Relaxed structures from a DFT study of an adlayer of CHC on Si/Ti-terminated C54-TiSi2(131) (axes a < b < c)

They can include metastable forms and reference structures, such as a clean host or a free molecule. Learned potentials proposed many of the starting structures, and made any amorphous part.

A slab (C2HSi48Ti24), relaxed in rev-vdW-DF2 with the first 36 atoms held:
75
Lattice="11.2998 0 0 -0.3276 9.7828 0 0 0 25" pbc="T T F"
Ti 2.534 0.134 6.02
Si -0.004 1.211 6
Si 8.731 2.317 6.04
Ti 6.192 3.394 6.02
Si 3.653 4.472 6
Si 1.088 5.578 6.04
Ti 9.849 6.655 6.02
Si 7.311 7.733 6
Si 4.746 8.839 6.04
Si 6.667 0.95 6.575
Si 4.103 2.057 6.615
Ti 1.564 3.134 6.596
Si 10.325 4.211 6.575
Si 7.76 5.317 6.615
Ti 5.221 6.395 6.596
Si 2.682 7.472 6.575
Si 0.117 8.578 6.615
Ti 8.879 9.656 6.596
Si 4.083 0.167 8.302
Si 1.518 1.274 8.342
Ti 10.279 2.351 8.322
Si 7.74 3.428 8.302
Si 5.175 4.535 8.342
Ti 2.636 5.612 8.322
Si 0.098 6.689 8.302
Si 8.832 7.796 8.342
Ti 6.294 8.873 8.322
Si 8.189 1.013 8.918
Ti 5.651 2.09 8.898
Si 3.112 3.168 8.878
Si 0.547 4.274 8.918
Ti 9.308 5.351 8.898
Si 6.769 6.428 8.878
Si 4.204 7.535 8.918
Ti 1.666 8.612 8.898
Si 10.427 9.69 8.878
Si 0.525 2.378 10.613
Si 9.295 3.479 10.617
Ti 6.706 4.572 10.646
Si 4.154 5.658 10.584
Si 7.822 8.91 10.632
Si 5.59 0.265 10.699
Ti 3.047 1.325 10.672
Si 1.616 6.79 10.694
Ti 10.358 7.855 10.684
Ti 9.729 1.031 11.218
Si 7.241 2.149 11.194
Ti 2.086 4.304 11.221
Si 10.903 5.406 11.168
Si 3.238 8.672 11.193
Si 4.599 3.271 11.254
Si 8.271 6.498 11.255
Ti 5.75 7.555 11.274
Si 0.633 9.777 11.28
Si 8.419 4.455 12.842
Ti 7.115 0.308 12.911
Si 4.662 1.294 12.933
Ti 10.799 3.521 12.872
Si 5.514 5.669 12.893
Ti 3.153 6.786 12.893
Si 1.997 2.455 12.96
Si 0.687 7.805 12.964
Si 9.301 9.002 13.011
Ti 9.852 6.492 13.422
Ti 2.534 0.007 13.47
Si 11.262 1.037 13.488
Ti 6.234 3.336 13.469
Si 3.565 4.313 13.529
Si 1.065 5.394 13.514
Si 7.251 7.7 13.502
Si 4.675 8.697 13.534
Si 8.8 2.047 13.605
C 6.979 5.017 14.198
C 7.747 6.19 14.504
H 8.312 6.227 15.461

A slab (C2HSi48Ti24), relaxed in rev-vdW-DF2 with the first 36 atoms held:
75
Lattice="11.2998 0 0 -0.3276 9.7828 0 0 0 25" pbc="T T F"
Ti 2.534 0.134 6.02
Si -0.004 1.211 6
Si 8.731 2.317 6.04
Ti 6.192 3.394 6.02
Si 3.653 4.472 6
Si 1.088 5.578 6.04
Ti 9.849 6.655 6.02
Si 7.311 7.733 6
Si 4.746 8.839 6.04
Si 6.667 0.95 6.575
Si 4.103 2.057 6.615
Ti 1.564 3.134 6.596
Si 10.325 4.211 6.575
Si 7.76 5.317 6.615
Ti 5.221 6.395 6.596
Si 2.682 7.472 6.575
Si 0.117 8.578 6.615
Ti 8.879 9.656 6.596
Si 4.083 0.167 8.302
Si 1.518 1.274 8.342
Ti 10.279 2.351 8.322
Si 7.74 3.428 8.302
Si 5.175 4.535 8.342
Ti 2.636 5.612 8.322
Si 0.098 6.689 8.302
Si 8.832 7.796 8.342
Ti 6.294 8.873 8.322
Si 8.189 1.013 8.918
Ti 5.651 2.09 8.898
Si 3.112 3.168 8.878
Si 0.547 4.274 8.918
Ti 9.308 5.351 8.898
Si 6.769 6.428 8.878
Si 4.204 7.535 8.918
Ti 1.666 8.612 8.898
Si 10.427 9.69 8.878
Si 0.521 2.386 10.613
Si 9.294 3.481 10.608
Si 4.152 5.659 10.597
Si 7.821 8.923 10.635
Si 5.588 0.269 10.701
Ti 3.044 1.321 10.669
Ti 6.694 4.59 10.715
Si 1.605 6.789 10.69
Ti 10.364 7.851 10.674
Ti 9.727 1.048 11.219
Si 7.242 2.142 11.187
Ti 2.075 4.313 11.226
Si 10.888 5.399 11.168
Si 8.288 6.506 11.195
Si 3.237 8.669 11.191
Si 0.95 0.008 11.28
Si 4.575 3.265 11.259
Ti 5.75 7.558 11.271
Ti 7.117 0.294 12.922
Si 4.662 1.294 12.935
Ti 10.781 3.524 12.879
Si 8.388 4.521 12.865
Ti 3.136 6.784 12.893
Si 0.7 7.818 12.903
Si 1.967 2.457 12.955
Si 5.508 5.712 12.958
Si 9.33 9.021 12.994
Ti 6.19 3.329 13.402
Ti 2.529 0.013 13.471
Si -0.034 1.054 13.517
Si 3.58 4.293 13.499
Si 1.05 5.389 13.521
Ti 9.833 6.521 13.497
Si 7.334 7.693 13.496
Si 4.673 8.68 13.526
Si 8.784 2.059 13.59
C 6.994 5.063 14.286
C 8.024 6.064 14.309
H 6.779 4.475 15.225

A slab (C2HSi48Ti24), relaxed in rev-vdW-DF2 with the first 36 atoms held:
75
Lattice="11.2998 0 0 -0.3276 9.7828 0 0 0 25" pbc="T T F"
Ti 2.534 0.134 6.02
Si -0.004 1.211 6
Si 8.731 2.317 6.04
Ti 6.192 3.394 6.02
Si 3.653 4.472 6
Si 1.088 5.578 6.04
Ti 9.849 6.655 6.02
Si 7.311 7.733 6
Si 4.746 8.839 6.04
Si 6.667 0.95 6.575
Si 4.103 2.057 6.615
Ti 1.564 3.134 6.596
Si 10.325 4.211 6.575
Si 7.76 5.317 6.615
Ti 5.221 6.395 6.596
Si 2.682 7.472 6.575
Si 0.117 8.578 6.615
Ti 8.879 9.656 6.596
Si 4.083 0.167 8.302
Si 1.518 1.274 8.342
Ti 10.279 2.351 8.322
Si 7.74 3.428 8.302
Si 5.175 4.535 8.342
Ti 2.636 5.612 8.322
Si 0.098 6.689 8.302
Si 8.832 7.796 8.342
Ti 6.294 8.873 8.322
Si 8.189 1.013 8.918
Ti 5.651 2.09 8.898
Si 3.112 3.168 8.878
Si 0.547 4.274 8.918
Ti 9.308 5.351 8.898
Si 6.769 6.428 8.878
Si 4.204 7.535 8.918
Ti 1.666 8.612 8.898
Si 10.427 9.69 8.878
Si 0.519 2.397 10.63
Si 4.19 5.647 10.598
Si 7.829 8.901 10.613
Si 5.595 0.262 10.685
Ti 3.045 1.336 10.683
Si 9.266 3.511 10.675
Ti 6.715 4.572 10.653
Si 1.603 6.781 10.67
Ti 10.347 7.848 10.66
Ti 9.728 1.033 11.2
Si 7.228 2.141 11.183
Ti 2.091 4.325 11.228
Si 10.884 5.416 11.187
Si 3.211 8.66 11.152
Si 4.612 3.27 11.29
Si 8.25 6.519 11.287
Ti 5.729 7.576 11.264
Si 0.613 9.782 11.274
Ti 7.162 0.275 12.873
Si 4.675 1.336 12.934
Ti 10.793 3.542 12.891
Si 8.341 4.521 12.871
Si 5.678 5.664 12.904
Ti 3.188 6.802 12.921
Si 1.995 2.494 12.971
Si 0.662 7.832 13.033
Si 9.304 8.995 12.994
Ti 2.545 0.002 13.42
Ti 9.847 6.517 13.428
Si 11.24 1.047 13.473
Si 8.768 2.088 13.529
Ti 6.23 3.255 13.474
Si 3.632 4.31 13.524
Si 1.069 5.418 13.502
Si 7.354 7.572 13.489
Si 4.84 8.74 13.557
C 3.4 8.306 14.487
C 2.079 7.944 14.594
H 1.578 7.519 15.469

A slab (C2HSi48Ti24), relaxed in rev-vdW-DF2 with the first 36 atoms held:
75
Lattice="11.2998 0 0 -0.3276 9.7828 0 0 0 25" pbc="T T F"
Ti 2.534 0.134 6.02
Si -0.004 1.211 6
Si 8.731 2.317 6.04
Ti 6.192 3.394 6.02
Si 3.653 4.472 6
Si 1.088 5.578 6.04
Ti 9.849 6.655 6.02
Si 7.311 7.733 6
Si 4.746 8.839 6.04
Si 6.667 0.95 6.575
Si 4.103 2.057 6.615
Ti 1.564 3.134 6.596
Si 10.325 4.211 6.575
Si 7.76 5.317 6.615
Ti 5.221 6.395 6.596
Si 2.682 7.472 6.575
Si 0.117 8.578 6.615
Ti 8.879 9.656 6.596
Si 4.083 0.167 8.302
Si 1.518 1.274 8.342
Ti 10.279 2.351 8.322
Si 7.74 3.428 8.302
Si 5.175 4.535 8.342
Ti 2.636 5.612 8.322
Si 0.098 6.689 8.302
Si 8.832 7.796 8.342
Ti 6.294 8.873 8.322
Si 8.189 1.013 8.918
Ti 5.651 2.09 8.898
Si 3.112 3.168 8.878
Si 0.547 4.274 8.918
Ti 9.308 5.351 8.898
Si 6.769 6.428 8.878
Si 4.204 7.535 8.918
Ti 1.666 8.612 8.898
Si 10.427 9.69 8.878
Si 0.515 2.379 10.613
Si 4.177 5.658 10.63
Si 7.848 8.908 10.599
Si 5.588 0.259 10.669
Ti 3.033 1.326 10.66
Si 9.252 3.524 10.685
Ti 6.702 4.597 10.684
Si 1.624 6.772 10.675
Ti 10.372 7.834 10.655
Si 7.197 2.139 11.152
Ti 2.086 4.294 11.199
Si 10.886 5.403 11.182
Ti 5.749 7.586 11.225
Si 3.243 8.677 11.187
Ti 9.714 1.054 11.264
Si 4.597 3.26 11.275
Si 8.271 6.531 11.289
Si 0.608 9.78 11.288
Ti 7.172 0.281 12.921
Ti 10.821 3.536 12.872
Si 8.334 4.598 12.934
Ti 3.15 6.803 12.891
Si 0.701 7.782 12.87
Si 9.336 8.926 12.906
Si 4.651 1.307 13.029
Si 1.99 2.473 12.993
Si 5.651 5.758 12.973
Ti 6.203 3.264 13.419
Ti 2.206 9.778 13.429
Si 0.039 1.052 13.491
Si 3.598 4.307 13.473
Si 1.127 5.348 13.53
Ti 9.889 6.517 13.474
Si 7.286 7.572 13.522
Si 4.731 8.673 13.505
Si 8.829 2.217 13.557
C 7.39 1.784 14.489
C 6.068 1.431 14.6
H 5.567 1.001 15.473

A slab (C2HSi48Ti24), relaxed in rev-vdW-DF2 with the first 36 atoms held:
75
Lattice="11.2998 0 0 -0.3276 9.7828 0 0 0 25" pbc="T T F"
Ti 2.534 0.134 6.02
Si -0.004 1.211 6
Si 8.731 2.317 6.04
Ti 6.192 3.394 6.02
Si 3.653 4.472 6
Si 1.088 5.578 6.04
Ti 9.849 6.655 6.02
Si 7.311 7.733 6
Si 4.746 8.839 6.04
Si 6.667 0.95 6.575
Si 4.103 2.057 6.615
Ti 1.564 3.134 6.596
Si 10.325 4.211 6.575
Si 7.76 5.317 6.615
Ti 5.221 6.395 6.596
Si 2.682 7.472 6.575
Si 0.117 8.578 6.615
Ti 8.879 9.656 6.596
Si 4.083 0.167 8.302
Si 1.518 1.274 8.342
Ti 10.279 2.351 8.322
Si 7.74 3.428 8.302
Si 5.175 4.535 8.342
Ti 2.636 5.612 8.322
Si 0.098 6.689 8.302
Si 8.832 7.796 8.342
Ti 6.294 8.873 8.322
Si 8.189 1.013 8.918
Ti 5.651 2.09 8.898
Si 3.112 3.168 8.878
Si 0.547 4.274 8.918
Ti 9.308 5.351 8.898
Si 6.769 6.428 8.878
Si 4.204 7.535 8.918
Ti 1.666 8.612 8.898
Si 10.427 9.69 8.878
Si 0.503 2.379 10.632
Si 4.175 5.662 10.617
Si 7.855 8.925 10.631
Si 5.602 0.244 10.664
Ti 3.046 1.318 10.65
Si 9.241 3.521 10.689
Ti 6.686 4.599 10.652
Si 1.621 6.77 10.674
Ti 10.372 7.829 10.675
Si 7.18 2.153 11.173
Ti 2.107 4.298 11.176
Si 10.883 5.373 11.179
Ti 5.762 7.569 11.204
Si 3.241 8.669 11.173
Si 4.593 3.261 11.254
Si 8.281 6.514 11.275
Si 0.624 9.769 11.277
Ti 9.703 1.067 11.38
Ti 7.151 0.288 12.894
Si 4.673 1.265 12.873
Si 2.045 2.473 12.941
Ti 10.813 3.545 12.942
Si 8.195 4.582 12.865
Ti 3.173 6.819 12.874
Si 0.703 7.778 12.916
Si 5.654 5.755 12.996
Si 9.298 8.899 13.018
Si 0.117 0.98 13.432
Ti 6.129 3.269 13.424
Ti 2.238 9.759 13.443
Si 3.631 4.337 13.462
Si 1.189 5.371 13.463
Ti 9.892 6.36 13.535
Si 4.783 8.641 13.526
Si 7.224 7.59 13.556
Si 8.56 2.271 13.687
C 9.59 4.631 14.5
C 9.594 3.313 14.919
H 10.018 2.976 15.87

A slab (C4H2Si48Ti24), relaxed in rev-vdW-DF2 with the first 36 atoms held:
78
Lattice="11.2998 0 0 -0.3276 9.7828 0 0 0 25" pbc="T T F"
Ti 2.534 0.134 6.02
Si -0.004 1.211 6
Si 8.731 2.317 6.04
Ti 6.192 3.394 6.02
Si 3.653 4.472 6
Si 1.088 5.578 6.04
Ti 9.849 6.655 6.02
Si 7.311 7.733 6
Si 4.746 8.839 6.04
Si 6.667 0.95 6.575
Si 4.103 2.057 6.615
Ti 1.564 3.134 6.596
Si 10.325 4.211 6.575
Si 7.76 5.317 6.615
Ti 5.221 6.395 6.596
Si 2.682 7.472 6.575
Si 0.117 8.578 6.615
Ti 8.879 9.656 6.596
Si 4.083 0.167 8.302
Si 1.518 1.274 8.342
Ti 10.279 2.351 8.322
Si 7.74 3.428 8.302
Si 5.175 4.535 8.342
Ti 2.636 5.612 8.322
Si 0.098 6.689 8.302
Si 8.832 7.796 8.342
Ti 6.294 8.873 8.322
Si 8.189 1.013 8.918
Ti 5.651 2.09 8.898
Si 3.112 3.168 8.878
Si 0.547 4.274 8.918
Ti 9.308 5.351 8.898
Si 6.769 6.428 8.878
Si 4.204 7.535 8.918
Ti 1.666 8.612 8.898
Si 10.427 9.69 8.878
Si 5.635 0.225 10.624
Ti 3.045 1.316 10.647
Si 0.492 2.399 10.594
Si 4.178 5.638 10.62
Si 1.647 6.741 10.623
Si 7.815 8.907 10.577
Si 9.252 3.539 10.717
Ti 6.707 4.586 10.676
Ti 10.367 7.838 10.655
Si 7.244 2.143 11.178
Si 10.903 5.417 11.204
Ti 5.742 7.553 11.23
Si 3.265 8.675 11.189
Si 0.621 9.776 11.219
Ti 9.728 1.036 11.262
Si 4.62 3.235 11.255
Ti 2.098 4.286 11.271
Si 8.267 6.522 11.253
Ti 7.13 0.244 12.888
Si 4.751 1.203 12.864
Si 1.849 2.436 12.927
Ti 10.776 3.56 12.913
Ti 3.133 6.805 12.891
Si 0.757 7.746 12.863
Si 9.162 8.93 12.88
Si 8.321 4.548 12.995
Si 5.646 5.719 12.995
Ti 6.173 3.237 13.433
Ti 2.566 0.055 13.459
Si 11.118 1.16 13.501
Si 3.601 4.425 13.51
Ti 9.876 6.6 13.477
Si 7.231 7.547 13.518
Si 8.644 2.176 13.558
Si 1.082 5.366 13.616
Si 4.765 8.578 13.595
C 3.292 1.739 14.2
C 10.609 8.284 14.213
C 4.107 2.899 14.5
C 0.068 9.463 14.491
H 0.727 9.51 15.387
H 4.612 2.949 15.487

A slab (C4H2Si48Ti24), relaxed in rev-vdW-DF2 with the first 36 atoms held:
78
Lattice="11.2998 0 0 -0.3276 9.7828 0 0 0 25" pbc="T T F"
Ti 2.534 0.134 6.02
Si -0.004 1.211 6
Si 8.731 2.317 6.04
Ti 6.192 3.394 6.02
Si 3.653 4.472 6
Si 1.088 5.578 6.04
Ti 9.849 6.655 6.02
Si 7.311 7.733 6
Si 4.746 8.839 6.04
Si 6.667 0.95 6.575
Si 4.103 2.057 6.615
Ti 1.564 3.134 6.596
Si 10.325 4.211 6.575
Si 7.76 5.317 6.615
Ti 5.221 6.395 6.596
Si 2.682 7.472 6.575
Si 0.117 8.578 6.615
Ti 8.879 9.656 6.596
Si 4.083 0.167 8.302
Si 1.518 1.274 8.342
Ti 10.279 2.351 8.322
Si 7.74 3.428 8.302
Si 5.175 4.535 8.342
Ti 2.636 5.612 8.322
Si 0.098 6.689 8.302
Si 8.832 7.796 8.342
Ti 6.294 8.873 8.322
Si 8.189 1.013 8.918
Ti 5.651 2.09 8.898
Si 3.112 3.168 8.878
Si 0.547 4.274 8.918
Ti 9.308 5.351 8.898
Si 6.769 6.428 8.878
Si 4.204 7.535 8.918
Ti 1.666 8.612 8.898
Si 10.427 9.69 8.878
Si 0.533 2.381 10.611
Si 9.297 3.476 10.618
Ti 6.712 4.556 10.619
Si 4.164 5.653 10.565
Si 7.829 8.896 10.619
Si 5.585 0.264 10.705
Ti 3.048 1.331 10.671
Si 1.601 6.785 10.675
Ti 10.348 7.854 10.66
Ti 9.731 1.025 11.216
Si 7.246 2.143 11.191
Ti 2.089 4.319 11.237
Si 10.894 5.417 11.18
Si 3.205 8.662 11.163
Si 4.6 3.275 11.258
Si 8.256 6.492 11.286
Ti 5.739 7.561 11.309
Si 0.622 9.777 11.272
Si 8.432 4.432 12.821
Si 5.554 5.62 12.845
Ti 7.149 0.309 12.9
Si 4.646 1.355 12.941
Ti 10.811 3.51 12.861
Ti 3.178 6.792 12.928
Si 2.031 2.477 12.974
Si 9.331 8.999 13.032
Si 0.64 7.827 13.067
Ti 9.819 6.492 13.433
Ti 2.207 9.774 13.431
Si 11.258 1.031 13.478
Ti 6.265 3.343 13.488
Si 1.034 5.417 13.497
Si 7.321 7.683 13.486
Si 8.818 2.046 13.618
Si 3.576 4.325 13.574
Si 4.774 8.798 13.552
C 7.026 5.009 14.213
C 3.385 8.292 14.519
C 7.758 6.199 14.558
C 2.067 7.922 14.61
H 1.564 7.49 15.481
H 8.163 6.301 15.584

A slab (C4H2Si48Ti24), relaxed in rev-vdW-DF2 with the first 36 atoms held:
78
Lattice="11.2998 0 0 -0.3276 9.7828 0 0 0 25" pbc="T T F"
Ti 2.534 0.134 6.02
Si -0.004 1.211 6
Si 8.731 2.317 6.04
Ti 6.192 3.394 6.02
Si 3.653 4.472 6
Si 1.088 5.578 6.04
Ti 9.849 6.655 6.02
Si 7.311 7.733 6
Si 4.746 8.839 6.04
Si 6.667 0.95 6.575
Si 4.103 2.057 6.615
Ti 1.564 3.134 6.596
Si 10.325 4.211 6.575
Si 7.76 5.317 6.615
Ti 5.221 6.395 6.596
Si 2.682 7.472 6.575
Si 0.117 8.578 6.615
Ti 8.879 9.656 6.596
Si 4.083 0.167 8.302
Si 1.518 1.274 8.342
Ti 10.279 2.351 8.322
Si 7.74 3.428 8.302
Si 5.175 4.535 8.342
Ti 2.636 5.612 8.322
Si 0.098 6.689 8.302
Si 8.832 7.796 8.342
Ti 6.294 8.873 8.322
Si 8.189 1.013 8.918
Ti 5.651 2.09 8.898
Si 3.112 3.168 8.878
Si 0.547 4.274 8.918
Ti 9.308 5.351 8.898
Si 6.769 6.428 8.878
Si 4.204 7.535 8.918
Ti 1.666 8.612 8.898
Si 10.427 9.69 8.878
Si 5.639 0.206 10.593
Ti 3.042 1.301 10.603
Si 0.503 2.388 10.565
Si 4.164 5.654 10.63
Si 7.843 8.901 10.612
Si 9.262 3.534 10.695
Ti 6.695 4.593 10.707
Si 1.602 6.79 10.698
Ti 10.366 7.848 10.668
Si 7.209 2.141 11.165
Si 10.877 5.423 11.192
Ti 5.744 7.551 11.223
Si 3.253 8.676 11.188
Si 0.938 0.015 11.272
Ti 9.717 1.049 11.252
Si 4.579 3.243 11.281
Ti 2.086 4.303 11.262
Si 8.277 6.513 11.278
Si 4.697 1.192 12.75
Si 1.891 2.401 12.85
Ti 7.128 0.293 12.935
Ti 10.85 3.552 12.877
Ti 3.135 6.846 12.901
Si 0.681 7.825 12.936
Si 9.362 8.959 12.944
Si 8.305 4.583 12.999
Si 5.625 5.755 13.043
Ti 2.593 0.105 13.489
Si 8.866 2.218 13.459
Ti 6.154 3.158 13.5
Si 3.576 4.449 13.482
Ti 9.85 6.535 13.469
Si 7.274 7.564 13.478
Si -0.016 1.059 13.554
Si 1.032 5.465 13.555
Si 4.793 8.601 13.581
C 3.342 1.78 14.228
C 7.606 1.721 14.603
C 3.935 3.03 14.633
C 6.339 1.538 14.917
H 5.792 1.059 15.729
H 4.143 3.201 15.7

A slab (C4H2Si48Ti24), relaxed in rev-vdW-DF2 with the first 36 atoms held:
78
Lattice="11.2998 0 0 -0.3276 9.7828 0 0 0 25" pbc="T T F"
Ti 2.534 0.134 6.02
Si -0.004 1.211 6
Si 8.731 2.317 6.04
Ti 6.192 3.394 6.02
Si 3.653 4.472 6
Si 1.088 5.578 6.04
Ti 9.849 6.655 6.02
Si 7.311 7.733 6
Si 4.746 8.839 6.04
Si 6.667 0.95 6.575
Si 4.103 2.057 6.615
Ti 1.564 3.134 6.596
Si 10.325 4.211 6.575
Si 7.76 5.317 6.615
Ti 5.221 6.395 6.596
Si 2.682 7.472 6.575
Si 0.117 8.578 6.615
Ti 8.879 9.656 6.596
Si 4.083 0.167 8.302
Si 1.518 1.274 8.342
Ti 10.279 2.351 8.322
Si 7.74 3.428 8.302
Si 5.175 4.535 8.342
Ti 2.636 5.612 8.322
Si 0.098 6.689 8.302
Si 8.832 7.796 8.342
Ti 6.294 8.873 8.322
Si 8.189 1.013 8.918
Ti 5.651 2.09 8.898
Si 3.112 3.168 8.878
Si 0.547 4.274 8.918
Ti 9.308 5.351 8.898
Si 6.769 6.428 8.878
Si 4.204 7.535 8.918
Ti 1.666 8.612 8.898
Si 10.427 9.69 8.878
Si 5.639 0.206 10.593
Ti 3.043 1.301 10.603
Si 0.503 2.388 10.565
Si 4.164 5.654 10.63
Si 7.843 8.901 10.612
Si 9.262 3.534 10.695
Ti 6.696 4.593 10.708
Si 1.602 6.79 10.698
Ti 10.366 7.849 10.668
Si 7.21 2.14 11.165
Si 10.877 5.423 11.192
Ti 5.744 7.551 11.224
Si 3.253 8.676 11.188
Si 0.938 0.016 11.273
Ti 9.717 1.049 11.252
Si 4.579 3.243 11.281
Ti 2.086 4.303 11.262
Si 8.277 6.513 11.278
Si 4.697 1.192 12.749
Si 1.892 2.401 12.85
Ti 7.129 0.293 12.936
Ti 10.85 3.552 12.876
Ti 3.135 6.846 12.901
Si 0.681 7.825 12.936
Si 9.363 8.959 12.945
Si 8.305 4.583 12.999
Si 5.625 5.754 13.043
Ti 2.593 0.106 13.489
Si 8.867 2.217 13.459
Ti 6.154 3.157 13.5
Si 3.577 4.449 13.481
Ti 9.85 6.535 13.469
Si 7.274 7.564 13.478
Si -0.016 1.06 13.555
Si 1.032 5.465 13.555
Si 4.793 8.601 13.58
C 3.345 1.779 14.229
C 7.609 1.719 14.603
C 3.937 3.03 14.632
C 6.341 1.54 14.919
H 5.795 1.062 15.732
H 4.145 3.202 15.7

A slab (C6H3Si48Ti24), relaxed in rev-vdW-DF2 with the first 36 atoms held:
81
Lattice="11.2998 0 0 -0.3276 9.7828 0 0 0 25" pbc="T T F"
Ti 2.534 0.134 6.02
Si -0.004 1.211 6
Si 8.731 2.317 6.04
Ti 6.192 3.394 6.02
Si 3.653 4.472 6
Si 1.088 5.578 6.04
Ti 9.849 6.655 6.02
Si 7.311 7.733 6
Si 4.746 8.839 6.04
Si 6.667 0.95 6.575
Si 4.103 2.057 6.615
Ti 1.564 3.134 6.596
Si 10.325 4.211 6.575
Si 7.76 5.317 6.615
Ti 5.221 6.395 6.596
Si 2.682 7.472 6.575
Si 0.117 8.578 6.615
Ti 8.879 9.656 6.596
Si 4.083 0.167 8.302
Si 1.518 1.274 8.342
Ti 10.279 2.351 8.322
Si 7.74 3.428 8.302
Si 5.175 4.535 8.342
Ti 2.636 5.612 8.322
Si 0.098 6.689 8.302
Si 8.832 7.796 8.342
Ti 6.294 8.873 8.322
Si 8.189 1.013 8.918
Ti 5.651 2.09 8.898
Si 3.112 3.168 8.878
Si 0.547 4.274 8.918
Ti 9.308 5.351 8.898
Si 6.769 6.428 8.878
Si 4.204 7.535 8.918
Ti 1.666 8.612 8.898
Si 10.427 9.69 8.878
Si 5.634 0.228 10.633
Si 0.499 2.388 10.588
Si 9.291 3.489 10.633
Si 4.157 5.649 10.588
Si 1.649 6.751 10.633
Si 7.814 8.91 10.588
Ti 3.055 1.315 10.658
Ti 6.712 4.576 10.658
Ti 10.37 7.837 10.658
Si 7.256 2.152 11.195
Si 4.613 3.248 11.213
Si 10.913 5.413 11.196
Si 8.271 6.509 11.213
Si 3.271 8.674 11.196
Si 0.628 9.769 11.213
Ti 9.731 1.026 11.266
Ti 2.088 4.287 11.266
Ti 5.746 7.548 11.266
Ti 7.114 0.281 12.906
Si 4.739 1.232 12.887
Si 1.84 2.42 12.907
Ti 10.772 3.541 12.906
Si 8.397 4.493 12.887
Si 5.498 5.681 12.907
Ti 3.129 6.802 12.906
Si 0.754 7.753 12.887
Si 9.155 8.941 12.907
Ti 2.561 0.054 13.462
Si 11.131 1.149 13.508
Ti 6.22 3.315 13.461
Si 3.488 4.41 13.507
Ti 9.877 6.575 13.461
Si 7.146 7.671 13.508
Si 8.699 2.106 13.623
Si 1.056 5.367 13.622
Si 4.713 8.627 13.622
C 3.271 1.747 14.207
C 6.928 5.008 14.207
C 10.586 8.269 14.208
C 4.065 2.919 14.48
C 7.722 6.18 14.481
C 0.079 9.442 14.482
H 4.705 2.963 15.388
H 8.358 6.225 15.392
H 0.713 9.487 15.395

A slab (C6H3Si48Ti24), relaxed in rev-vdW-DF2 with the first 36 atoms held:
81
Lattice="11.2998 0 0 -0.3276 9.7828 0 0 0 25" pbc="T T F"
Ti 2.534 0.134 6.02
Si -0.004 1.211 6
Si 8.731 2.317 6.04
Ti 6.192 3.394 6.02
Si 3.653 4.472 6
Si 1.088 5.578 6.04
Ti 9.849 6.655 6.02
Si 7.311 7.733 6
Si 4.746 8.839 6.04
Si 6.667 0.95 6.575
Si 4.103 2.057 6.615
Ti 1.564 3.134 6.596
Si 10.325 4.211 6.575
Si 7.76 5.317 6.615
Ti 5.221 6.395 6.596
Si 2.682 7.472 6.575
Si 0.117 8.578 6.615
Ti 8.879 9.656 6.596
Si 4.083 0.167 8.302
Si 1.518 1.274 8.342
Ti 10.279 2.351 8.322
Si 7.74 3.428 8.302
Si 5.175 4.535 8.342
Ti 2.636 5.612 8.322
Si 0.098 6.689 8.302
Si 8.832 7.796 8.342
Ti 6.294 8.873 8.322
Si 8.189 1.013 8.918
Ti 5.651 2.09 8.898
Si 3.112 3.168 8.878
Si 0.547 4.274 8.918
Ti 9.308 5.351 8.898
Si 6.769 6.428 8.878
Si 4.204 7.535 8.918
Ti 1.666 8.612 8.898
Si 10.427 9.69 8.878
Si 0.522 2.381 10.619
Si 9.286 3.484 10.625
Si 4.159 5.645 10.573
Si 1.654 6.729 10.597
Ti 10.358 7.824 10.598
Si 7.819 8.911 10.578
Si 5.595 0.282 10.721
Ti 3.044 1.326 10.692
Ti 6.713 4.574 10.65
Si 7.249 2.162 11.207
Ti 2.087 4.284 11.235
Si 10.908 5.416 11.182
Si 8.262 6.519 11.24
Si 3.219 8.664 11.176
Ti 9.737 1.034 11.261
Si 4.609 3.259 11.251
Ti 5.734 7.561 11.299
Si 0.601 9.765 11.282
Si 0.703 7.712 12.749
Ti 7.167 0.318 12.905
Ti 10.784 3.555 12.879
Si 8.407 4.496 12.863
Si 5.523 5.649 12.869
Ti 3.127 6.798 12.934
Si 9.214 8.957 12.889
Si 4.626 1.348 13.007
Si 1.988 2.467 13.036
Si 11.248 1.172 13.485
Ti 6.228 3.342 13.48
Si 3.57 4.308 13.529
Ti 9.897 6.614 13.474
Si 7.237 7.681 13.488
Si 4.807 8.798 13.471
Ti 2.155 9.679 13.511
Si 8.736 2.132 13.632
Si 1.086 5.348 13.567
C 6.964 5.027 14.217
C 10.653 8.283 14.223
C 7.735 6.193 14.511
C 3.596 8.232 14.636
C -0.026 9.532 14.635
C 2.329 8.022 14.923
H 8.385 6.228 15.412
H 1.764 7.547 15.723
H 0.126 9.713 15.71
